Tl2Po (P3)

The starting structure is a guess, made by putting other elements into another crystal's structure, with its cell estimated from like compounds, by learned potentials and a fit to DFT's volumes.

Method
Structure relaxed by r2SCAN+rVV10 in our DFT code. Relaxed separately: rVV10 (our DFT code).

Computing times, on virtual CPUs of a shared AMD EPYC server
Method | k-points | One run
r2SCAN+rVV10 (our DFT code) | 4×4×5 | 69 s on 2 CPUs
r2SCAN+rVV10 (VASP) | 4×4×5 | not given
rVV10 (our DFT code) | 4×4×5 | 80 s on 1 CPU
r2SCAN (VASP) | 4×4×5 | not given
SOGGA11-X (VASP) | 2×2×3 | not given
HSE06 (our DFT code) | 2×2×3 | 87 s on 2 CPUs
One run is the wall time to compute the 9-atom cell from scratch, at fixed geometry with those k-points, plus any analysis of its bands, orbitals and charges, which differs between methods. Semilocal runs correct the energies, forces and stresses of HSE06 (our DFT code) for a coarse k-mesh, and a single run's time leaves them out.

Structure
data_Tl2Po
_symmetry_space_group_name_H-M 'P3'
_symmetry_Int_Tables_number 143
_cell_length_a 8.485
_cell_length_b 8.485
_cell_length_c 5.09
_cell_angle_alpha 90
_cell_angle_beta 90
_cell_angle_gamma 120
loop_
_atom_site_label
_atom_site_fract_x
_atom_site_fract_y
_atom_site_fract_z
Tl1 0.0093 0.2841 0.0304
Tl2 0.6162 0.0091 0.3891
Po1 0 0 0.5982
Po2 0.3333 0.6667 0.7602
Po3 0.6667 0.3333 0.7889

Properties
Property | Method and value
Formation energy (eV/atom) | r2SCAN+rVV10 gives −0.233, rVV10 gives −0.186

Stability
At 0 K, rVV10 finds a vibration that is very soft or unstable. BEEF-vdW in the program VASP relaxes the crystal into a higher symmetry, or very nearly so.